Relaxed point defects in CdSnSbAs (Cc)

Each is one defect in a periodic cell, named by the atoms that it adds and removes. Nearby atoms may have rearranged, and its site needn't be the most stable one. Unless it was free, the lattice is the bulk crystal's, which may come from another functional.

Te in place of one As atom (As11Cd12Sb12Sn12Te, charge -1), relaxed in r2SCAN+rVV10:
48
Lattice="-4.4094 -8.9508 6.1881 4.4094 -8.9508 -6.1881 9.0145 -4.4754 6.2248" pbc="T T T"
Sb 4.503 -9.902 -4.506
Sn 6.908 -9.942 -3.04
As 2.407 -12.359 -1.582
Sb 6.822 -12.356 -1.612
Sb 2.469 -7.959 -1.602
Cd 0.058 -16.613 -0.011
Sn 9.154 -12.406 -0.031
Sn 0.277 -12.317 -0.05
Cd 4.535 -12.151 -0.007
Sn 4.708 -7.933 0.027
Cd 0.137 -7.791 0.008
Sn 0.254 -3.226 0.09
Sb 9.107 -10.062 1.41
Sb 4.578 -14.511 1.533
As 9.035 -14.544 1.498
As 0.133 -5.516 1.459
Sb 0.101 -10.063 1.616
As 4.587 -10.051 1.582
Sb 4.607 -5.581 1.556
Te -0.25 -14.412 1.72
Cd 6.79 -10.246 2.995
Cd 2.223 -5.758 3.045
Cd 6.78 -19.161 3.127
Cd 2.224 -14.672 3.054
Cd 11.106 -14.743 3.113
Sn 6.931 -14.449 3.093
Sn 2.465 -10.003 3.129
Sn -1.945 -5.543 3.074
Sn 6.951 -5.526 3.111
Sn 10.018 -10.058 4.116
Sb 6.932 -16.783 4.632
Sb -2.046 -7.886 4.621
As 2.415 -7.855 4.643
Sb 6.972 -7.876 4.627
As 2.435 -16.753 4.662
As -2.065 -12.301 4.702
Sb 2.427 -12.346 4.665
As 6.951 -12.342 4.654
Cd 4.612 -7.747 6.137
Cd 4.587 -16.62 6.165
Sn 4.801 -12.392 6.189
Cd 0.079 -12.158 6.22
Sn 0.289 -7.92 6.203
As 4.675 -14.512 7.742
Sb 4.703 -10.056 7.753
As 0.219 -10.024 7.775
Cd 6.766 -14.731 9.341
As 2.495 -12.357 10.843

Te in place of one As atom (As23Cd24Sb24Sn24Te, charge +1), relaxed in r2SCAN+rVV10:
96
Lattice="-13.4891 0 -6.237 0.1305 -8.9508 12.4006 0.1305 8.9508 12.4006" pbc="T T T"
Sn -10.999 -1.051 -3.128
As -11.081 1.047 -1.544
Sn -13.21 1.033 -0.001
Sn -4.274 1.005 -0.014
Cd -8.936 1.238 -0.004
As -13.297 -1.108 1.518
Sb -8.792 -1.111 1.515
As -4.354 -1.109 1.539
Sb -13.299 3.371 1.535
As -8.84 3.38 1.532
Sn -10.945 -5.506 3.036
Cd -11.134 -1.21 3.041
Cd -2.221 -1.27 3.089
Sn -6.472 -1.03 3.092
Cd -6.713 3.238 3.095
Sn -10.958 3.445 3.088
As -10.957 -3.357 4.569
Sb -6.535 -3.379 4.627
As -2.066 -3.391 4.645
Sb -11.03 1.1 4.634
As -6.553 1.102 4.632
As -11.021 5.578 4.625
Sb -2.092 1.031 4.706
Cd -13.329 -7.892 6.031
Sn -13.128 -3.243 6.014
Sn -4.197 -3.453 6.182
Cd -8.854 -3.207 6.172
Cd 0.065 -3.239 6.2
Sn -8.681 1.041 6.176
Cd -4.448 1.237 6.22
Sn -13.154 5.495 6.16
Sn -4.24 5.516 6.227
Cd -8.89 5.711 6.182
Te -13.246 -5.552 7.716
Sb -8.717 -5.574 7.687
As -4.279 -5.578 7.728
As -8.749 -1.084 7.725
Sb -4.298 -1.118 7.736
As -13.227 3.387 7.725
Sb -8.753 3.373 7.731
Sb -13.226 7.812 7.741
As -8.746 7.845 7.728
Sb -13.241 -1.054 7.752
As -4.289 3.378 7.754
Cd -2.137 -5.722 9.267
Sn -6.399 -5.508 9.278
Cd -6.624 -1.235 9.295
Sn -10.866 -1.022 9.273
Sn -1.952 -1.002 9.272
Cd -11.089 3.234 9.274
Cd -2.151 3.24 9.308
Sn -6.418 3.443 9.292
Cd -6.617 7.709 9.291
Cd -10.893 -5.731 9.412
As -2.029 -7.85 10.822
Sb -6.488 -7.845 10.834
As -6.484 -3.381 10.824
Sb -2.036 -3.361 10.808
As -10.953 1.1 10.821
Sb -6.484 1.104 10.844
As -2.006 1.102 10.847
Sb -10.955 5.569 10.835
As -6.476 5.574 10.829
Sb -10.966 -3.346 10.859
Sb -2.011 5.58 10.857
Sn -8.6 -3.443 12.389
Cd -4.352 -3.217 12.382
Sn -13.082 1.018 12.36
Sn -4.137 1.029 12.386
Cd -8.819 1.236 12.376
Cd 0.124 1.266 12.403
Sn -8.6 5.502 12.37
Cd -4.347 5.709 12.388
Sb -4.269 -5.581 13.908
As -13.17 -1.098 13.92
Sb -8.68 -1.104 13.922
As -4.224 -1.094 13.938
Sb -13.159 3.364 13.898
As -8.675 3.376 13.917
Sb -4.207 3.367 13.934
Cd -11.019 -1.261 15.453
Cd -2.108 -1.244 15.511
Sn -6.348 -1.039 15.486
Cd -6.541 3.231 15.476
Sn -1.871 3.436 15.494
Sn -2.074 -5.539 15.65
Sb -6.426 -3.374 17.044
Sb -10.839 1.1 16.982
As -6.406 1.097 17.022
As -1.973 -3.36 17.09
Sb -1.939 1.099 17.054
Cd 0.179 -3.244 18.631
Sn -8.525 1.011 18.574
Cd -4.28 1.236 18.584
Sb -4.156 -1.088 20.15
Sn -1.814 -1.044 21.694

Te in place of one As atom (As11Cd12Sb12Sn12Te, charge +1), relaxed in HSE06:
48
Lattice="-4.4094 -8.9508 6.1881 4.4094 -8.9508 -6.1881 9.0145 -4.4754 6.2248" pbc="T T T"
Sb 4.559 -10.06 -4.607
Sn 6.896 -9.995 -3.068
Sn 2.213 -5.545 -2.941
As 2.376 -12.322 -1.592
Sb 6.835 -12.325 -1.543
Sb 2.333 -7.9 -1.489
Sn 0.221 -12.198 -0.14
Sn 9.15 -12.403 0.033
Cd 4.504 -12.164 -0.004
Sn 0.171 -3.427 0.038
Sn 4.679 -7.905 0.052
Te 0.097 -14.489 1.546
Sb 4.626 -14.519 1.523
As 0.116 -5.561 1.546
As 9.061 -14.526 1.555
Sb 9.043 -10.061 1.557
Sb 0.119 -10.026 1.59
As 4.587 -10.041 1.562
Sb 4.599 -5.582 1.583
Cd 6.753 -19.148 3.086
Cd 11.207 -14.651 3.091
Sn 6.936 -14.437 3.098
Cd 6.723 -10.183 3.129
Sn 2.475 -9.986 3.115
Cd 2.255 -5.722 3.109
Sn -2.011 -5.512 3.078
Sn 6.933 -5.515 3.123
Cd 2.455 -14.672 3.244
Sb 6.868 -16.781 4.614
Sb -2.012 -7.849 4.598
As 2.391 -16.853 4.693
As -2.115 -12.325 4.684
Sb 2.403 -12.292 4.686
As 6.852 -12.334 4.662
As 2.386 -7.866 4.651
Sb 6.889 -7.836 4.666
Cd 9.05 -21.31 6.082
Cd 4.568 -16.652 6.216
Sn 4.744 -12.381 6.228
Cd 0.056 -12.208 6.217
Cd 8.98 -12.183 6.239
Sn 0.277 -7.923 6.209
Cd 4.542 -7.719 6.187
As 0.183 -10.044 7.74
As 4.641 -14.508 7.754
Sb 4.681 -10.047 7.753
Cd 6.771 -14.695 9.309
As 2.434 -12.332 10.834

Te in place of one As atom (As11Cd12Sb12Sn12Te, atomic moments summing to 0.6 μB), relaxed in HSE06:
48
Lattice="-4.4094 -8.9508 6.1881 4.4094 -8.9508 -6.1881 9.0145 -4.4754 6.2248" pbc="T T T"
Sb 4.596 -9.969 -4.654
Sn 6.893 -9.983 -3.072
Sn 2.258 -5.693 -2.854
As 2.527 -12.244 -1.767
Sb 6.863 -12.325 -1.562
As 6.811 -7.911 -1.47
As 2.254 -3.447 -1.49
Sb 2.254 -8.042 -1.358
Sn 0.404 -12.22 -0.227
Sn 9.156 -12.36 0.039
Cd 4.528 -12.162 -0.029
Sn 4.663 -7.949 0.059
Sn 0.157 -3.389 0.058
Sb 4.59 -14.514 1.513
As 9.025 -14.508 1.527
Te 0.065 -14.443 1.526
As 0.119 -5.543 1.529
Sb 0.083 -10.085 1.568
As 4.576 -10.068 1.589
Sb 9.059 -10.068 1.636
Sb 4.588 -5.592 1.558
Cd 11.218 -14.564 2.978
Cd 6.747 -19.107 3.123
Sn 6.907 -14.448 3.095
Cd 6.713 -10.199 3.148
Sn 2.425 -9.995 3.1
Cd 2.253 -5.738 3.098
Sn -1.989 -5.504 3.061
Sn 6.907 -5.507 3.129
Cd 2.386 -14.711 3.207
Sb -1.977 -7.884 4.513
Sb 6.936 -16.751 4.65
As 2.38 -7.877 4.649
Sb 2.373 -12.313 4.667
As 6.823 -12.348 4.675
Sb 6.878 -7.831 4.672
Cd 9.121 -21.218 6.04
Cd 4.607 -16.69 6.238
Sn 4.707 -12.386 6.226
Cd 0.022 -12.19 6.202
Sn 0.26 -7.917 6.196
Cd 4.533 -7.73 6.191
Cd 8.907 -12.206 6.311
As 0.19 -10.034 7.743
As 4.614 -14.515 7.756
Sb 4.676 -10.055 7.765
Cd 6.752 -14.812 9.287
As 2.45 -12.321 10.842

Te in place of one As atom (As11Cd12Sb12Sn12Te, charge -1), relaxed in HSE06:
48
Lattice="-4.4094 -8.9508 6.1881 4.4094 -8.9508 -6.1881 9.0145 -4.4754 6.2248" pbc="T T T"
Sb 4.51 -9.916 -4.51
Sn 6.901 -9.946 -3.046
As 2.387 -12.361 -1.584
Sb 6.833 -12.342 -1.611
Sb 2.47 -7.944 -1.59
Cd 0.059 -16.634 -0.02
Sn 9.143 -12.401 -0.024
Sn 0.271 -12.319 -0.045
Cd 4.537 -12.163 -0.016
Sn 4.703 -7.931 0.032
Cd 0.135 -7.803 0.011
Sn 0.245 -3.238 0.094
Sb 9.113 -10.069 1.417
Sb 4.593 -14.517 1.536
As 9.035 -14.538 1.502
As 0.126 -5.516 1.467
Sb 0.106 -10.077 1.619
As 4.583 -10.051 1.576
Sb 4.617 -5.588 1.561
Te -0.225 -14.415 1.697
Cd 6.794 -10.233 2.994
Cd 2.231 -5.747 3.048
Cd 6.784 -19.15 3.122
Cd 2.239 -14.663 3.06
Cd 11.119 -14.721 3.119
Sn 6.932 -14.451 3.09
Sn 2.465 -10.004 3.122
Sn -1.952 -5.539 3.072
Sn 6.949 -5.524 3.113
Sn 10.016 -10.061 4.113
Sb 6.943 -16.773 4.629
Sb -2.031 -7.868 4.617
As 2.4 -7.865 4.642
Sb 6.984 -7.863 4.63
As 2.421 -16.766 4.661
As -2.085 -12.303 4.712
Sb 2.435 -12.331 4.663
As 6.936 -12.346 4.652
Cd 4.614 -7.752 6.134
Cd 4.592 -16.635 6.161
Sn 4.796 -12.391 6.192
Cd 0.078 -12.171 6.217
Sn 0.284 -7.915 6.209
As 4.666 -14.511 7.74
Sb 4.711 -10.064 7.752
As 0.208 -10.021 7.771
Cd 6.766 -14.723 9.346
As 2.477 -12.357 10.842

One Cd vacancy (As12Cd11Sb12Sn12), relaxed in r2SCAN+rVV10:
47
Lattice="-4.4094 -8.9508 6.1881 4.4094 -8.9508 -6.1881 -4.2137 -13.4261 24.789" pbc="T T T"
Cd 2.335 -10.113 -3.247
As 2.334 -12.262 -1.613
Sb 2.355 -7.821 -1.583
Sn 0.23 -12.397 0.04
Cd 0.009 -7.687 0.003
Sn 0.178 -3.382 0.055
As 0.098 -14.729 1.297
Sb 0.085 -10.022 1.605
As 0.078 -5.563 1.604
Cd 2.128 -14.665 2.993
Sn -1.902 -14.422 3.027
Cd -2.259 -10.062 3.229
Sn -2.054 -5.592 3.22
As -2.101 -12.32 4.647
Sb -2.394 -7.859 5.02
Sn 0.285 -16.867 6.187
Cd 0.038 -12.153 6.21
Sn 0.194 -7.977 6.227
Sb -4.173 -9.727 7.416
As 0.179 -19.015 7.734
Sb 0.189 -14.524 7.754
As 0.249 -10.075 7.84
Sn -1.993 -9.976 9.237
Sn -1.946 -18.931 9.308
Cd -2.161 -14.663 9.306
Sb -2.028 -21.307 10.824
Sb -1.998 -12.3 10.844
As -2.002 -7.829 10.803
As -2.058 -16.805 10.87
Cd 0.122 -16.659 12.4
Cd -4.375 -12.226 12.374
Sb 0.25 -19.012 13.976
Sb -4.218 -14.558 13.958
Sn -1.886 -23.356 15.536
Sn -1.845 -14.472 15.484
Cd -2.026 -19.306 15.631
Sb -1.9 -16.822 17.034
As -1.665 -21.372 17.256
Sn -3.984 -21.316 18.516
Cd -4.269 -16.669 18.568
Sn -4.09 -12.412 18.598
As -4.124 -23.444 20.1
Sb -4.118 -19.011 20.14
As -4.156 -14.541 20.16
Cd -6.487 -19.161 21.66
As -6.355 -21.289 23.232
Sb -6.353 -16.812 23.214

Al in place of one Sn atom (AlAs24Cd24Sb24Sn23, charge -1), relaxed in r2SCAN+rVV10:
96
Lattice="-13.4891 0 -6.237 0.1305 -8.9508 12.4006 0.1305 8.9508 12.4006" pbc="T T T"
Sn -11.024 -1.024 -3.125
As -11.09 1.104 -1.574
Sn -13.265 1.029 -0.076
Sn -4.263 1.079 0.031
Cd -8.952 1.24 -0.023
As -13.302 -1.083 1.51
Sb -8.818 -1.111 1.527
As -4.339 -1.091 1.538
Sb -13.287 3.369 1.486
As -8.819 3.378 1.531
Cd -6.641 3.243 3.04
Sn -10.957 -5.508 3.089
Cd -11.166 -1.241 3.073
Cd -2.218 -1.189 3.141
Sn -6.468 -1.022 3.082
Sn -10.962 3.445 3.06
Sb -2.047 1.239 4.537
As -11.044 -3.375 4.634
Sb -6.55 -3.366 4.643
As -2.077 -3.366 4.64
Sb -11.019 1.108 4.625
As -6.531 1.113 4.623
As -11.022 5.574 4.615
Cd -4.338 1.226 6.128
Sn -13.167 -3.486 6.206
Sn -4.2 -3.448 6.199
Cd -8.896 -3.242 6.182
Cd 0.057 -3.23 6.208
Sn -8.661 1.026 6.165
Sn -13.154 5.512 6.161
Sn -4.157 5.489 6.15
Cd -8.883 5.714 6.172
Sb -8.77 -5.589 7.739
Sb -13.232 -1.101 7.707
As -8.753 -1.097 7.729
Sb -4.279 -1.092 7.729
As -13.231 3.382 7.714
Sb -8.742 3.364 7.72
As -4.273 3.362 7.711
Sb -13.239 7.843 7.718
As -8.759 7.85 7.731
As -4.289 -5.578 7.752
Cd -11.143 -5.722 9.255
Cd -2.145 -5.711 9.319
Sn -6.425 -5.513 9.298
Cd -6.608 -1.242 9.286
Sn -10.892 -1.039 9.27
Sn -1.941 -1.045 9.3
Cd -11.084 3.235 9.266
Cd -2.135 3.236 9.278
Sn -6.391 3.439 9.27
Cd -6.608 7.715 9.282
Sb -10.97 -3.377 10.834
As -6.476 -3.376 10.842
As -10.959 1.097 10.817
Sb -6.48 1.106 10.839
As -2.005 1.1 10.835
Sb -10.962 5.578 10.827
As -6.474 5.57 10.825
Sb -2.009 5.578 10.843
Sb -6.469 -7.854 10.855
As -2.001 -7.848 10.871
Sb -2.022 -3.366 10.88
Sn -8.621 -3.453 12.37
Cd -4.365 -3.307 12.45
Sn -13.093 1.025 12.366
Sn -4.131 1.014 12.39
Cd -8.82 1.238 12.377
Cd 0.13 1.241 12.4
Sn -8.607 5.499 12.371
Cd -4.341 5.721 12.394
Cd 0.123 -7.655 12.47
As -13.174 -1.111 13.909
Sb -8.687 -1.11 13.924
As -4.211 -1.113 13.943
Sb -13.165 3.37 13.918
As -8.697 3.376 13.933
Sb -4.21 3.364 13.934
Sb -4.093 -5.591 14.046
As 0.144 -5.548 14.048
Al -1.848 -5.468 15.499
Cd -2.071 -1.286 15.524
Cd -11.035 -1.234 15.472
Sn -6.343 -1.041 15.488
Cd -6.55 3.238 15.487
Sn -1.872 3.446 15.502
As -1.947 -3.486 16.963
Sb -6.415 -3.379 17.045
Sb -10.92 1.098 17.047
As -6.418 1.096 17.033
Sb -1.947 1.093 17.041
Cd 0.133 -3.229 18.561
Sn -8.555 1.027 18.576
Cd -4.28 1.232 18.598
Sb -4.142 -1.128 20.128
Sn -1.809 -1.016 21.706

Ge in place of one As atom (As23Cd24GeSb24Sn24, charge -1), relaxed in r2SCAN+rVV10:
96
Lattice="-13.4891 0 -6.237 0.1305 -8.9508 12.4006 0.1305 8.9508 12.4006" pbc="T T T"
Sn -11.029 -1.016 -3.128
As -11.072 1.096 -1.56
Sn -13.238 1.024 -0.065
Sn -4.267 1.05 -0.011
Cd -8.938 1.245 -0.012
As -13.313 -1.086 1.509
Sb -8.807 -1.101 1.526
As -4.342 -1.086 1.538
Sb -13.298 3.365 1.499
As -8.828 3.389 1.525
Sn -10.952 -5.491 3.089
Cd -11.163 -1.223 3.05
Cd -2.195 -1.212 3.097
Sn -6.471 -1.036 3.089
Cd -6.69 3.235 3.08
Sn -10.958 3.45 3.065
As -2.075 -3.365 4.634
As -11.038 -3.344 4.604
Sb -11.035 1.107 4.624
As -6.555 1.101 4.631
Sb -2.098 1.137 4.64
As -11.035 5.578 4.617
Sb -6.555 -3.371 4.653
Sn -13.133 -3.52 6.203
Sn -4.2 -3.446 6.191
Cd -8.911 -3.244 6.176
Cd 0.054 -3.235 6.207
Sn -8.685 1.017 6.177
Cd -4.418 1.238 6.19
Sn -13.157 5.504 6.179
Sn -4.21 5.506 6.181
Cd -8.899 5.726 6.179
Ge -13.157 -5.653 7.708
As -4.262 -5.569 7.742
Sb -13.23 -1.119 7.676
As -8.776 -1.106 7.735
Sb -4.29 -1.103 7.737
As -13.24 3.365 7.712
Sb -8.759 3.369 7.72
As -4.297 3.38 7.737
Sb -13.227 7.86 7.691
As -8.765 7.866 7.728
Sb -8.753 -5.577 7.751
Cd -11.113 -5.73 9.275
Cd -2.139 -5.691 9.32
Sn -6.4 -5.501 9.272
Cd -6.627 -1.248 9.285
Sn -10.92 -1.041 9.269
Sn -1.951 -1.046 9.3
Cd -11.101 3.234 9.272
Cd -2.149 3.242 9.288
Sn -6.418 3.444 9.292
Cd -6.625 7.723 9.286
As -2.016 -7.859 10.826
Sb -6.484 -7.836 10.837
Sb -10.951 -3.386 10.827
As -6.471 -3.381 10.834
As -10.964 1.094 10.816
Sb -6.492 1.098 10.844
As -2.016 1.101 10.83
Sb -10.965 5.582 10.824
As -6.489 5.581 10.832
Sb -2.012 5.582 10.849
Sb -1.983 -3.355 10.874
Cd 0.103 -7.688 12.393
Sn -8.607 -3.437 12.37
Cd -4.33 -3.262 12.394
Sn -13.096 1.032 12.363
Sn -4.137 1.016 12.391
Cd -8.833 1.238 12.381
Cd 0.114 1.231 12.401
Sn -8.618 5.508 12.381
Cd -4.351 5.723 12.394
As -13.176 -1.104 13.907
Sb -8.679 -1.109 13.927
As -4.216 -1.112 13.943
Sb -13.162 3.369 13.922
As -8.701 3.378 13.927
Sb -4.217 3.368 13.936
Sb -4.213 -5.585 13.968
Sn -1.801 -5.494 15.441
Cd -2.062 -1.258 15.493
Cd -11.029 -1.24 15.458
Sn -6.346 -1.023 15.492
Cd -6.56 3.242 15.486
Sn -1.875 3.443 15.503
Sb -6.432 -3.373 17.038
As -1.965 -3.397 17.039
Sb -10.902 1.099 17.015
As -6.422 1.108 17.04
Sb -1.954 1.094 17.046
Cd 0.18 -3.238 18.58
Sn -8.564 1.048 18.577
Cd -4.284 1.246 18.594
Sb -4.165 -1.111 20.13
Sn -1.826 -1.03 21.682

Ge in place of one As atom (As23Cd24GeSb24Sn24, charge +1), relaxed in r2SCAN+rVV10:
96
Lattice="-13.4891 0 -6.237 0.1305 -8.9508 12.4006 0.1305 8.9508 12.4006" pbc="T T T"
Sn -11.013 -1.036 -3.115
As -11.076 1.07 -1.528
Sn -13.247 1.029 -0.034
Sn -4.282 1.044 0.021
Cd -8.922 1.233 0.015
As -13.312 -1.096 1.51
Sb -8.807 -1.108 1.54
Sb -13.305 3.382 1.526
As -8.829 3.382 1.544
As -4.34 -1.095 1.553
Cd -11.166 -1.211 3.045
Sn -10.946 -5.469 3.051
Cd -2.209 -1.221 3.127
Sn -6.47 -1.039 3.1
Cd -6.694 3.238 3.11
Sn -10.965 3.443 3.088
Sb -6.556 -3.379 4.647
As -2.078 -3.378 4.641
As -11.04 -3.333 4.593
Sb -11.039 1.104 4.638
As -6.56 1.097 4.64
As -11.035 5.585 4.636
Sb -2.108 1.132 4.658
Cd -13.331 -7.751 6.163
Sn -13.139 -3.501 6.176
Sn -4.205 -3.448 6.19
Cd -8.913 -3.23 6.159
Cd 0.05 -3.235 6.201
Sn -8.687 1.022 6.184
Cd -4.434 1.238 6.209
Sn -13.166 5.492 6.18
Sn -4.212 5.502 6.21
Cd -8.898 5.714 6.195
Ge -13.123 -5.599 7.736
Sb -8.73 -5.562 7.731
As -4.268 -5.583 7.729
Sb -13.266 -1.112 7.684
As -8.775 -1.108 7.729
Sb -4.298 -1.108 7.74
As -13.236 3.363 7.718
Sb -8.769 3.368 7.734
Sb -13.231 7.848 7.732
As -8.758 7.854 7.733
As -4.302 3.378 7.757
Sn -10.925 -1.044 9.243
Cd -11.032 -5.795 9.296
Cd -2.155 -5.699 9.312
Sn -6.388 -5.508 9.292
Cd -6.636 -1.243 9.285
Sn -1.956 -1.041 9.292
Cd -11.105 3.221 9.276
Cd -2.161 3.23 9.304
Sn -6.433 3.447 9.297
Cd -6.623 7.712 9.289
Sb -6.48 -7.851 10.835
Sb -10.997 -3.389 10.804
As -6.488 -3.373 10.836
As -10.979 1.083 10.818
Sb -6.491 1.097 10.836
As -2.02 1.095 10.838
Sb -10.964 5.568 10.828
As -6.488 5.581 10.835
As -2.013 -7.82 10.878
Sb -2.007 -3.362 10.86
Sb -2.019 5.589 10.859
Sn -8.627 -3.46 12.379
Cd -4.351 -3.268 12.407
Sn -13.106 1.03 12.36
Sn -4.146 1.022 12.391
Cd -8.836 1.237 12.366
Cd 0.102 1.232 12.407
Sn -8.616 5.512 12.376
Cd -4.363 5.717 12.407
As -13.168 -1.092 13.92
Sb -8.699 -1.095 13.933
As -4.227 -1.111 13.934
Sb -13.178 3.377 13.918
As -8.686 3.375 13.912
Sb -4.213 3.368 13.937
Sb -4.224 -5.578 13.978
Sn -1.814 -5.515 15.451
Cd -2.092 -1.276 15.497
Cd -11.039 -1.246 15.485
Sn -6.343 -1.041 15.494
Cd -6.555 3.246 15.48
Sn -1.876 3.441 15.497
As -1.975 -3.399 17.048
Sb -10.87 1.142 17.015
As -6.42 1.104 17.019
Sb -1.956 1.088 17.034
Sb -6.433 -3.371 17.055
Cd 0.158 -3.243 18.602
Sn -8.528 1.03 18.589
Cd -4.289 1.233 18.588
Sb -4.15 -1.097 20.147
Sn -1.806 -1.02 21.716

Ge in place of one As atom (As23Cd24GeSb24Sn24, atomic moments summing to 0.5 μB), relaxed in r2SCAN+rVV10:
96
Lattice="-13.4891 0 -6.237 0.1305 -8.9508 12.4006 0.1305 8.9508 12.4006" pbc="T T T"
Sn -11.021 -1.033 -3.121
As -11.072 1.077 -1.545
Sn -13.242 1.022 -0.052
Sn -4.274 1.038 0.007
Cd -8.926 1.236 0
As -13.309 -1.093 1.512
Sb -8.804 -1.108 1.531
As -4.341 -1.099 1.548
Sb -13.296 3.366 1.511
As -8.829 3.381 1.537
Cd -11.16 -1.219 3.048
Sn -10.946 -5.477 3.064
Cd -2.201 -1.218 3.112
Sn -6.471 -1.038 3.096
Cd -6.692 3.234 3.097
Sn -10.961 3.439 3.081
As -2.074 -3.372 4.638
As -11.033 -3.341 4.597
Sb -11.036 1.099 4.635
As -6.557 1.096 4.638
Sb -2.096 1.13 4.649
As -11.033 5.577 4.625
Sb -6.553 -3.376 4.653
Cd -13.357 -7.72 6.16
Sn -13.131 -3.501 6.182
Sn -4.199 -3.444 6.189
Cd -8.906 -3.236 6.169
Cd 0.054 -3.234 6.203
Sn -8.687 1.02 6.181
Cd -4.422 1.238 6.197
Sn -13.159 5.492 6.178
Sn -4.205 5.496 6.194
Cd -8.896 5.717 6.185
Ge -13.151 -5.617 7.724
Sb -8.743 -5.57 7.738
As -4.273 -5.575 7.733
Sb -13.245 -1.118 7.678
As -8.772 -1.106 7.732
Sb -4.293 -1.105 7.738
As -13.239 3.361 7.717
Sb -8.76 3.366 7.726
As -4.297 3.375 7.748
Sb -13.227 7.846 7.714
As -8.762 7.856 7.731
Sn -10.923 -1.038 9.248
Cd -11.074 -5.767 9.288
Cd -2.149 -5.696 9.311
Sn -6.397 -5.508 9.287
Cd -6.627 -1.244 9.286
Sn -1.951 -1.035 9.292
Cd -11.1 3.229 9.272
Cd -2.15 3.235 9.295
Sn -6.423 3.443 9.295
Cd -6.622 7.713 9.286
Sb -6.481 -7.849 10.836
Sb -10.976 -3.384 10.814
As -6.477 -3.377 10.835
As -10.971 1.087 10.814
Sb -6.488 1.097 10.842
As -2.014 1.099 10.837
Sb -10.965 5.571 10.829
As -6.487 5.577 10.834
As -2.014 -7.838 10.854
Sb -1.997 -3.36 10.862
Sb -2.014 5.58 10.855
Sn -8.613 -3.456 12.375
Cd -4.338 -3.265 12.402
Sn -13.101 1.029 12.358
Sn -4.139 1.019 12.389
Cd -8.832 1.238 12.369
Cd 0.113 1.229 12.406
Sn -8.616 5.507 12.377
Cd -4.354 5.715 12.398
As -13.172 -1.099 13.912
Sb -8.692 -1.101 13.926
As -4.221 -1.11 13.939
Sb -13.17 3.371 13.917
As -8.689 3.374 13.918
Sb -4.213 3.364 13.937
Sb -4.218 -5.586 13.965
Sn -1.819 -5.509 15.457
Cd -2.074 -1.261 15.494
Cd -11.034 -1.244 15.472
Sn -6.343 -1.036 15.493
Cd -6.555 3.242 15.483
Sn -1.875 3.443 15.501
Sb -6.429 -3.374 17.048
As -1.964 -3.393 17.042
Sb -10.885 1.12 17.015
As -6.423 1.104 17.028
Sb -1.956 1.093 17.04
Cd 0.173 -3.243 18.595
Sn -8.544 1.036 18.585
Cd -4.286 1.239 18.59
Sb -4.155 -1.107 20.136
Sn -1.811 -1.03 21.703

One As vacancy (As23Cd24Sb24Sn24, charge +1), relaxed in r2SCAN+rVV10:
95
Lattice="-13.4891 0 -6.237 0.1305 -8.9508 12.4006 0.1305 8.9508 12.4006" pbc="T T T"
Sn -11.003 -1.082 -3.141
As -11.125 0.998 -1.529
Sb -6.635 1.092 -1.549
Sn -13.289 1.016 -0.022
Cd -8.971 1.175 0.023
Sn -4.314 1.065 0.053
As -13.322 -1.113 1.533
As -4.375 -1.111 1.542
Sb -13.284 3.373 1.509
As -8.812 3.361 1.51
Sb -8.869 -1.161 1.588
Sn -10.976 -5.444 3.073
Cd -11.229 -1.262 3.141
Sn -6.492 -1.047 3.098
Cd -6.672 3.254 3.086
Sn -10.946 3.432 3.071
Cd -2.286 -1.181 3.175
Sb -2.056 1.25 4.549
As -2.111 -3.363 4.648
Sb -11.018 1.098 4.647
As -6.544 1.1 4.619
As -11.045 5.573 4.614
As -11.169 -3.408 4.717
Sb -6.583 -3.386 4.654
Cd -8.958 -3.176 6.13
Sn -4.177 5.482 6.121
Sn -4.233 -3.454 6.204
Cd 0.022 -3.239 6.207
Sn -8.667 1.033 6.186
Cd -4.396 1.265 6.152
Sn -13.172 5.467 6.16
Cd -8.901 5.701 6.162
Sn -13.268 -3.747 6.383
Sb -13.224 -1.195 7.604
Sb -8.739 -5.548 7.667
As -8.75 -1.094 7.739
Sb -4.247 -1.087 7.724
As -13.251 3.348 7.72
Sb -8.763 3.377 7.727
As -4.269 3.384 7.718
As -8.745 7.832 7.725
As -4.299 -5.587 7.754
Sb -13.275 7.772 7.797
Sn -10.928 -1.021 9.217
Cd -2.157 -5.654 9.305
Sn -6.427 -5.505 9.298
Cd -6.602 -1.223 9.28
Sn -1.938 -1.042 9.34
Cd -11.108 3.223 9.271
Cd -2.141 3.245 9.285
Sn -6.41 3.445 9.266
Cd -6.602 7.707 9.281
Cd -10.741 -5.747 9.556
As -2.09 -7.813 10.84
As -6.502 -3.368 10.832
Sb -11.041 -3.318 10.85
As -10.983 1.08 10.807
Sb -6.506 1.115 10.836
As -2.044 1.11 10.843
Sb -10.984 5.555 10.842
As -6.495 5.572 10.828
Sb -2.032 5.584 10.848
Sb -2.039 -3.379 10.92
Cd 0.129 -8.077 12.181
Sn -8.645 -3.453 12.361
Cd -4.396 -3.3 12.438
Sn -13.11 1.034 12.358
Sn -4.165 1.019 12.395
Cd -8.854 1.23 12.372
Cd 0.095 1.234 12.377
Sn -8.624 5.484 12.376
Cd -4.367 5.707 12.395
As -13.186 -1.082 13.929
Sb -8.705 -1.11 13.927
As -4.213 -1.115 13.936
Sb -13.183 3.371 13.918
As -8.712 3.361 13.934
Sb -4.235 3.368 13.94
Sb -4.096 -5.58 14.051
Sn -1.509 -5.412 15.248
Cd -11.047 -1.234 15.474
Cd -2.034 -1.205 15.466
Sn -6.344 -1.028 15.469
Cd -6.567 3.238 15.483
Sn -1.892 3.459 15.494
Sb -6.424 -3.361 17.028
As -1.923 -3.386 16.952
Sb -10.851 1.145 17.005
As -6.427 1.098 17.027
Sb -1.964 1.117 17.041
Cd 0.087 -3.217 18.627
Sn -8.533 1.009 18.592
Cd -4.289 1.238 18.59
Sb -4.151 -1.126 20.1
Sn -1.837 -1.024 21.695
